Relaxed structures: amorphous Si61Ba39 oxynitride with 26% N

A learned potential made each cell by melting and quenching, and DFT then relaxed it at 0 K.

A cell of the glass, with its volume free (Ba17N16O45Si26), relaxed in r2SCAN+rVV10:
104
Lattice="11.7505 0 0 0 11.7505 0 0 0 11.7505" pbc="T T T"
Si 4.716 2.841 0.01
O 4.712 1.195 0.209
O 8.259 4.036 0.292
O 6.582 11.108 0.25
Ba 9.167 11.561 0.519
Ba 2.988 5.477 0.683
Si 5.945 0.576 1.095
O 7.215 1.722 1.065
Ba 10.501 6.75 1.174
O 10.395 9.377 1.159
O 4.925 3.547 1.425
Ba 5.761 8.968 1.525
O 1.13 7.195 1.74
O 4.909 6.365 2.069
Ba 0.875 1.767 2.276
N 1.072 9.931 2.386
Si 11.143 10.088 2.414
N 5.459 0.234 2.627
O 10.782 11.689 2.576
O 10.702 3.491 2.652
Si 1.7 8.379 2.695
Ba 8.094 3.518 2.874
N 3.371 8.438 2.921
O 2.358 3.826 2.95
O 7.749 10.423 3.143
Si 4.203 7.022 3.343
N 8.111 7.601 3.321
O 10.233 9.386 3.703
Si 8.59 9.138 3.782
Si 6.622 11.584 3.76
Ba 4.673 2.791 3.92
Si 10.989 3.928 4.184
O 0.404 5.119 4.184
Si 2.016 4.681 4.257
O 6.881 5.153 4.292
N 3.053 6.053 4.326
Si 7.031 6.746 4.337
O 1.157 8.04 4.349
N 7.453 1.089 4.507
O 2.228 1.471 4.515
N 5.459 7.476 4.469
Ba 2.865 10.717 4.527
O 5.667 10.745 4.814
O 11.626 2.543 4.881
O 9.721 4.556 4.923
Ba 10.068 0.113 5.195
Si 2.252 7.241 5.244
O 8.458 9.429 5.443
Ba 10.61 7.054 5.503
Si 1.356 2.21 5.685
N 2.062 3.83 5.827
O 7.674 7.054 5.941
O 0.59 10.694 5.856
O 3.332 8.25 6.008
Si 4.954 7.829 6.055
Si 7.233 1.346 6.181
O 1.394 6.483 6.421
Si 5.633 10.706 6.444
O 5.985 2.334 6.503
Si 7.593 8.581 6.55
N 5.968 9.036 6.735
Ba 7.658 4.419 6.798
O 8.622 1.859 6.857
O 6.95 11.584 6.933
O 5.061 6.516 6.976
N 4.214 11.311 7.018
N 1.096 1.362 7.121
Si 1.648 4.909 7.194
Si 0.762 11.451 7.254
N 0.197 4.557 7.94
O 8.364 8.676 7.944
O 11.009 11.257 8.045
O 10.576 7.015 8.128
N 2.963 5.204 8.195
O 1.82 10.585 8.227
Ba 3.778 2.518 8.346
Si 4.53 5.735 8.323
Si 3.458 10.824 8.407
O 5.671 4.647 8.616
Ba 10.491 2.215 8.704
Ba 1.839 7.721 8.743
O 3.972 9.291 8.84
O 9.389 4.71 8.896
Si 10.857 5.443 8.852
Si 8.105 8.98 9.539
Si 10.726 10.579 9.548
Ba 6.393 0.198 9.58
O 4.641 6.884 9.557
O 3.657 0.051 9.662
Si 10.639 7.656 9.713
O 9 10.396 9.728
N 11.473 9.095 9.774
Si 4.896 8.492 9.977
N 6.536 8.876 10.047
Ba 7.283 5.669 10.346
O 9.046 7.824 10.27
N 11.315 6.236 10.356
O 8.442 1.762 10.473
O 11.223 11.7 10.604
O 6.124 2.984 10.808
O 3.461 3.331 10.912
O 4.026 8.678 11.33
Ba 1.832 10.349 11.41
Si 7.613 2.68 11.487

A cell of the glass, with its volume free (Ba16N16O44Si26), relaxed in r2SCAN+rVV10:
102
Lattice="11.6313 0 0 0 11.6313 0 0 0 11.6313" pbc="T T T"
N 10.158 1.56 0.154
O 4.82 2.292 0.18
Ba 3.156 10.716 0.161
O 4.231 6.414 0.54
O 5.874 11.606 0.5
Ba 10.917 4.319 0.649
Si 7.254 10.687 0.765
Si 8.728 1.63 1.009
N 0.576 11.374 1.038
Si 2.885 5.651 1.23
N 2.945 4.008 1.305
Si 4.182 2.793 1.615
Si 10.372 7.772 1.555
O 8.214 0.131 1.666
O 6.724 9.458 1.657
O 11.616 6.777 2.007
N 1.828 8.97 2.012
O 8.756 2.681 2.229
O 8.979 7.237 2.181
O 10.744 9.261 2.219
Si 0.616 10.17 2.218
N 3.072 1.721 2.389
N 5.362 3.503 2.604
O 2.474 6.399 2.615
Si 2.169 3.166 2.651
O 0.602 3.466 2.736
Si 1.259 7.571 2.753
Ba 6.523 1.208 3.434
Ba 10.957 1.328 3.374
Ba 4.369 8.339 3.444
Ba 7.596 5.086 3.594
Ba 8.326 9.357 3.611
O 0.759 10.822 3.721
O 2.877 3.855 4.024
Si 4.569 3.708 4.136
O 0.873 7.643 4.313
O 6.578 7.569 4.428
O 5.242 10.659 4.559
O 9.682 11.263 4.843
Ba 2.868 0.609 4.993
O 4.75 2.295 4.954
N 5.253 4.99 4.952
Ba 1.162 5.311 5.326
O 0.707 2.094 5.602
O 8.205 3.671 5.637
O 3.41 6.992 5.768
Ba 11.531 9.468 5.825
N 7.251 0.458 5.913
Si 6.772 7.696 6.01
Si 5.957 10.94 6.01
Si 8.908 0.289 6.097
Si 4.517 5.878 6.139
O 8.307 7.141 6.295
N 6.782 9.363 6.471
N 9.787 1.699 6.707
Si 11.527 1.702 6.919
Si 9.139 3.344 6.888
O 5.724 6.8 6.919
O 10.555 4.3 6.955
Ba 5.913 2.735 7.089
O 3.829 4.742 7.204
N 4.831 11.421 7.184
O 0.27 0.129 7.316
O 9.141 10.71 7.291
O 10.671 7.518 7.445
Si 9.133 7.284 7.701
Si 7.812 9.85 7.746
Ba 3.798 8.722 8.05
N 1.268 5.292 8.169
Si 11.585 4.277 8.277
N 0.349 2.591 8.365
N 8.391 3.477 8.428
O 1.33 9.734 8.43
O 8.428 8.559 8.514
Si 2.852 4.874 8.565
O 6.968 10.754 8.742
Si 0.921 11.237 8.738
O 8.685 6.174 8.782
Si 5.409 11.454 8.795
O 2.155 0.669 9.053
O 2.825 3.314 9.278
Ba 8.887 0.885 9.439
Si 8.945 4.687 9.442
N 5.813 1.322 9.534
Si 1.64 2.19 9.454
N 3.783 5.915 9.511
O 10.634 4.681 9.591
Ba 0.341 7.643 9.727
O 4.573 10.453 9.73
O 11.498 11.491 9.988
O 2.957 8.329 10.529
Ba 5.77 4.379 10.555
Si 3.259 6.803 10.804
O 8.32 4.84 10.921
O 1.047 1.988 10.982
O 8.085 10.306 11.113
Si 5.976 1.307 11.174
Ba 7.819 7.774 11.158
Si 11.602 0.726 11.492
O 7.448 1.959 11.6
O 1.905 6.121 11.594
O 10.283 7.726 11.58

A cell of the glass, with its volume free (Ba16N14O43Si24), relaxed in r2SCAN+rVV10:
97
Lattice="11.5371 0 0 0 11.5371 0 0 0 11.5371" pbc="T T T"
Si 10.033 1.604 0.035
O 8.688 6.816 0.004
O 6.199 5.913 0.201
N 8.521 2.361 0.496
O 6.726 8.568 0.466
O 6.099 2.096 0.679
O 11.006 6.012 0.895
Si 3.346 9.76 0.98
O 4.032 11.211 0.957
Ba 2.184 1.3 1.159
O 7.447 11.365 1.151
Si 9.633 6.714 1.363
N 1.713 9.656 1.353
O 10.619 1.115 1.511
Si 7.406 1.35 1.583
O 2.973 3.714 1.617
Ba 1.979 6.781 1.578
O 9.97 8.284 1.835
O 4.196 8.805 2.093
Ba 10.76 3.876 2.496
O 8.885 5.917 2.532
Ba 6.658 4.581 2.59
Ba 7.304 9.348 2.679
Si 10.794 0.377 2.991
Si 1.409 10.065 2.994
O 9.888 10.51 3.125
N 0.859 0.1 3.196
N 7.386 1.774 3.159
Si 2.951 4.072 3.207
O 4.049 5.375 3.282
Si 10.41 8.899 3.357
O 1.502 4.812 3.522
N 0.499 8.798 3.73
Si 4.09 9.124 3.749
O 2.866 10.222 3.852
N 10.243 1.536 4.131
N 3.504 2.836 4.239
Si 8.544 2.141 4.341
O 8.735 3.764 4.289
O 5.407 9.859 4.334
O 9.378 8.288 4.426
Si 4.372 6.313 4.616
N 3.578 7.787 4.614
O 5.966 6.27 4.826
Ba 5.51 0.87 4.887
O 1.104 2.424 5.386
Ba 0.957 6.609 5.371
Si 11.245 1.62 5.552
Ba 8.444 6.008 5.612
Si 2.698 2.523 5.656
N 8.04 1.399 5.779
O 3.551 5.628 5.891
Ba 9.265 10.281 6.231
O 11.531 0.233 6.33
Ba 1.913 10.145 6.372
O 3.296 1.123 6.554
O 10.432 2.615 6.605
Si 8.895 2.127 7.033
N 3.017 3.392 7.13
O 11.407 8.626 7.135
O 7.735 8.198 7.207
O 10.475 6.108 7.333
Si 3.369 5.01 7.386
Ba 5.181 7.844 7.367
N 8.124 3.373 7.849
Si 3.787 2.076 7.923
O 5.437 2.239 7.852
O 1.959 5.723 7.933
O 9.345 0.845 8.03
Si 10.832 7.479 8.085
O 4.54 5.406 8.376
O 4.116 10.086 8.528
Si 6.845 2.65 8.615
O 2.662 8.053 8.75
Si 8.092 8.539 8.751
Ba 0.518 1.272 8.869
O 9.593 7.917 9.076
N 8.127 10.166 9.067
Si 1.886 6.701 9.257
Si 8.684 0.169 9.395
O 3.216 1.795 9.375
O 0.304 7.113 9.373
Si 2.941 9.537 9.482
O 1.567 10.386 9.524
O 7.044 7.575 9.639
N 7.324 1.28 9.668
Ba 9.803 4.913 9.811
O 6.596 3.573 10.026
N 9.935 0.294 10.532
O 2.368 6.105 10.637
Ba 5.85 10.646 10.669
Ba 4.259 4.412 10.864
Si 7.173 2.359 10.985
O 11.056 2.753 11.021
O 3.537 9.117 10.981
Ba 11.018 9.453 11.05
Si 7.051 7.193 11.286

A cell of the glass, with its volume free (Ba16N16O44Si26), relaxed in r2SCAN+rVV10:
102
Lattice="11.8454 0 0 0 11.8454 0 0 0 11.8454" pbc="T T T"
N 10.575 3.153 0.103
Ba 6.025 6.653 0.093
O 3.689 7.976 0.224
O 9.661 9.443 0.153
N 4.803 10.604 0.216
Si 9.115 7.925 0.455
O 0.282 5.32 0.612
Si 9.27 3.736 0.939
Si 10.834 10.356 0.864
O 10.046 11.772 0.933
Ba 3.995 1.22 1.118
O 10.443 7.254 1.132
Si 4.116 9.374 1.153
Ba 7.325 10.677 1.374
O 7.902 8.048 1.504
Si 1.327 10.495 1.493
O 1.493 0.32 1.65
O 4.015 4.257 1.625
Si 11.068 5.915 1.749
O 8.466 2.627 1.843
O 9.82 4.894 2.012
N 2.713 9.742 1.981
O 5.188 8.657 2.155
N 11.67 10.044 2.317
Ba 2.657 7.021 2.537
O 6.29 1.32 2.689
O 6.436 4.083 2.712
Si 7.234 2.68 2.906
Si 4.808 4.399 3.014
O 0.102 6.216 3.069
Si 1.528 0.842 3.311
O 0.487 2.079 3.35
Ba 10.113 0.674 3.485
N 3.186 1.127 3.5
O 4.715 5.864 3.701
Ba 6.83 7.385 3.722
Si 0.158 10.007 4.053
O 4.431 3.415 4.279
N 7.337 11.12 4.275
N 0.996 11.457 4.333
Si 6.594 0.759 4.396
N 1.068 8.59 4.37
N 7.717 2.184 4.46
Si 0.24 7.155 4.506
Si 3.966 1.873 4.765
Ba 3.54 10.336 4.803
O 10.477 7.32 4.915
N 10.617 10.139 5.041
Ba 0.497 3.773 5.176
N 5.264 0.998 5.395
O 1.132 6.184 5.42
O 8.305 8.728 5.379
O 5.796 9.092 5.387
O 9.787 3.724 5.461
Si 7.15 9.985 5.579
Si 8.301 3.175 5.747
Si 9.929 8.76 5.653
O 2.872 2.272 5.954
O 7.297 4.39 6.151
Ba 4.885 5.114 6.438
Ba 0.035 11.606 7.022
O 8.442 2.139 7.072
Ba 9.468 5.775 7.141
O 7.41 10.603 7.052
O 10.178 8.376 7.22
O 2.55 10.783 7.347
Si 2.614 2.499 7.566
N 0.945 2.458 7.795
O 0.07 5.151 7.836
Ba 0.934 7.702 7.774
Ba 6.218 0.728 8.025
O 3.395 3.844 8
O 3.367 1.274 8.392
Si 9.226 2.076 8.516
Si 0.101 3.705 8.51
O 10.34 3.253 8.635
Si 3.022 11.52 8.677
O 9.831 0.633 8.799
Ba 8.972 9.802 9.115
O 11.698 9.959 9.17
O 7.928 5.084 9.326
O 4.457 11.106 9.326
O 8.032 2.422 9.62
O 3.791 6.493 9.91
N 2.178 8.772 9.906
O 1.876 11.502 9.86
O 0.629 3.854 10.144
O 5.059 8.721 10.084
Si 1.097 10 10.203
Si 7.369 3.776 10.275
O 6.858 10.787 10.309
O 5.806 3.646 10.437
O 10.461 5.473 10.408
Si 3.554 8.013 10.389
Si 5.338 10.308 10.486
Ba 3.345 4.234 10.562
Si 8.855 5.716 10.589
Ba 11.518 1.041 10.866
N 8.514 7.3 10.859
Si 11.399 4.411 11.263
N 8.171 4.489 11.668
N 0.489 10.326 11.793

A cell of the glass, with its volume free (Ba17N16O45Si26), relaxed in r2SCAN+rVV10:
104
Lattice="11.694 0 0 0 11.694 0 0 0 11.694" pbc="T T T"
Si 0.045 10.403 0.048
Ba 6.222 4.718 0.209
O 4.487 1.78 0.32
Ba 11.507 4.245 0.306
O 1.616 9.94 0.386
Ba 1.894 7.515 0.501
N 8.74 3.771 0.598
Si 6.356 8.887 0.554
N 1.58 1.415 0.888
N 3.12 4.017 1.025
O 6.462 7.208 1.045
Ba 9.341 7.368 1.121
Si 9.242 2.179 1.187
O 7.629 9.56 1.228
Si 3.128 2.296 1.266
O 4.791 8.877 1.299
N 10.987 11.264 1.264
Si 0.079 0.936 1.819
O 8.159 1.14 1.792
N 10.757 2.284 1.962
O 3.983 6.395 2.017
O 11.65 6.484 2.135
Si 5.181 7.457 2.092
Si 3.893 4.682 2.432
O 5.504 4.363 2.586
Ba 2.863 10.674 2.721
N 3.435 1.805 2.868
Ba 6.177 1.643 3.224
O 1.644 8.275 3.215
Si 0.222 7.595 3.286
Ba 9.078 10.932 3.251
O 0.588 0.32 3.356
O 10.501 8.52 3.421
O 5.793 7.784 3.533
O 5.416 10.556 3.551
Ba 10.792 4.325 3.936
N 3.117 4.47 3.908
Si 2.787 2.822 4.053
O 8.487 3.202 4.112
O 9.011 6.43 4.12
O 1.098 2.647 4.17
Si 5.68 9.231 4.38
Si 0.345 1.286 4.627
Si 9.97 7.542 4.743
O 11.557 6.895 4.803
O 10.484 1.501 4.92
Ba 6.834 5.031 4.99
O 7.972 0.905 5.237
O 7.096 9.419 5.177
Si 8.947 2.201 5.313
O 4.427 8.755 5.336
Ba 2.497 6.589 5.503
O 3.259 10.933 5.639
N 3.214 2.194 5.673
O 1.057 0.646 5.97
N 9.479 8.347 6.105
Si 2.698 0.646 6.208
O 1.414 4.345 6.285
O 6.915 7.105 6.431
Si 7.739 8.48 6.403
Si 3.726 9.579 6.606
N 9.355 3.12 6.687
Si 2.66 3.487 6.737
Ba 6.544 0.118 7.252
O 4.013 4.285 7.295
N 2.523 8.675 7.268
N 6.646 3.359 7.401
Si 9.63 9.149 7.719
O 4.872 9.912 7.676
O 3.167 0.472 7.772
N 7.93 9.308 7.876
O 10.467 10.466 7.941
Si 8.221 2.969 7.989
Ba 10.771 5.294 7.969
Ba 10.926 1.158 8.189
O 2.155 2.746 8.152
O 1.504 6.314 8.162
Si 5.337 3.785 8.303
O 8.313 1.374 8.509
Si 2.099 7.756 8.589
Ba 5.836 7.503 8.704
O 10.23 7.912 8.704
Si 3.176 1.687 8.853
N 4.604 2.457 9.277
N 8.821 3.88 9.35
O 5.352 4.995 9.4
O 1 8.547 9.542
O 3.291 7.469 9.728
Ba 2.77 4.832 9.893
Si 11.206 8.059 10.038
Ba 3.67 10.188 10.084
O 5.692 0.129 10.241
O 2.599 0.979 10.17
O 0.557 2.601 10.269
O 0.299 11.61 10.527
Si 5.429 1.648 10.628
O 11.322 6.525 10.641
Ba 8.371 11.013 10.56
Si 8.492 3.012 10.732
O 6.191 9.056 10.698
O 6.833 2.474 10.82
Si 1.151 1.261 10.925
O 9.374 1.661 11.196
N 10.714 9.127 11.235

A cell of the glass, with its volume free (Ba17N16O45Si26), relaxed in r2SCAN+rVV10:
104
Lattice="11.742 0 0 0 11.742 0 0 0 11.742" pbc="T T T"
N 1.619 8.355 0.109
O 2.8 10.888 0.089
N 6.774 2.251 0.181
O 8.24 11.641 0.193
Ba 11.199 4.661 0.309
O 8.467 5.896 0.275
O 4.783 4.698 0.463
N 8.231 8.8 0.568
O 4.098 2.116 0.668
O 2.272 3.994 0.926
Si 1.992 9.699 0.964
Si 3.831 3.67 1.326
Ba 3.138 6.631 1.328
O 5.04 10.901 1.437
O 10.805 1.779 1.476
O 0.927 10.443 1.876
O 5.743 8.408 2.023
Ba 10.172 10.993 1.98
Si 7.439 8.433 2.077
O 3.196 9.186 2.103
Ba 7.08 4.447 2.167
O 9.648 4.092 2.309
Ba 1.508 1.321 2.386
Si 4.729 9.644 2.453
Si 9.939 2.515 2.636
O 7.753 7.023 2.766
N 4.24 3.647 2.959
Ba 5.678 1.176 3.088
N 8.529 1.707 3.148
O 1.221 6.706 3.105
O 7.83 9.645 3.091
O 11.154 2.599 3.791
Ba 10.027 6.152 3.963
O 4.944 10.007 3.963
O 0.055 11.666 4.09
O 1.025 4.361 4.24
O 10.085 8.659 4.177
Si 1.664 5.848 4.391
Si 4.367 4.259 4.539
Ba 0.987 9.213 4.484
Si 8.733 9.497 4.518
O 3.171 0.821 4.569
Si 8.471 0.945 4.655
N 9.234 11.09 4.726
N 3.403 5.749 4.791
Ba 5.862 7.409 4.773
Si 0.149 3.264 5.029
N 6.004 4.457 4.976
Si 10.76 0.017 5.305
O 6.992 0.88 5.327
N 9.804 1.422 5.682
O 3.681 3.182 5.655
O 8.15 5.976 5.697
O 7.747 8.993 5.696
Si 2.762 1.808 5.77
O 1.155 2.245 5.791
N 1.18 6.552 5.87
O 10.846 3.896 6.141
Si 7.227 4.71 6.13
Si 2.84 6.635 6.272
Ba 4.395 10.679 6.305
O 8.244 3.404 6.388
N 3.476 8.205 6.486
O 11.387 11.095 6.638
Si 9.705 2.728 6.721
O 3.032 1.177 7.239
Ba 5.687 2.313 7.304
O 6.645 4.948 7.644
Ba 8.763 11.141 7.598
O 3.314 6.113 7.822
Ba 7.733 7.44 7.779
Ba 11.341 6.128 8.044
O 9.882 8.713 7.992
O 5.96 11.529 8.025
Si 3.749 7.783 8.147
N 10.044 2.087 8.211
Ba 0.684 0.594 8.542
N 5.272 8.238 8.631
O 2.631 8.237 9.26
O 0.115 8.424 9.549
Si 10.284 8.839 9.548
Si 10.291 2.96 9.609
O 9.861 4.531 9.559
Si 6.303 11.506 9.569
O 7.51 0.897 9.689
O 4.965 2.8 9.884
Ba 2.657 4.052 9.928
O 0.141 2.877 10.047
N 7.028 9.998 10.036
Si 5.885 8.675 10.1
Ba 7.072 4.513 10.177
O 9.448 7.513 10.205
O 1.241 6.177 10.276
Si 1.436 7.804 10.311
N 9.861 10.227 10.361
O 6.803 7.364 10.609
N 5.09 0.23 10.694
O 9.319 2.328 10.86
Si 8.386 10.177 11.14
Si 8.027 1.397 11.209
Si 5.258 1.921 11.221
O 4.767 9.231 11.184
Si 8.309 7.33 11.374
Si 4.411 10.769 11.645
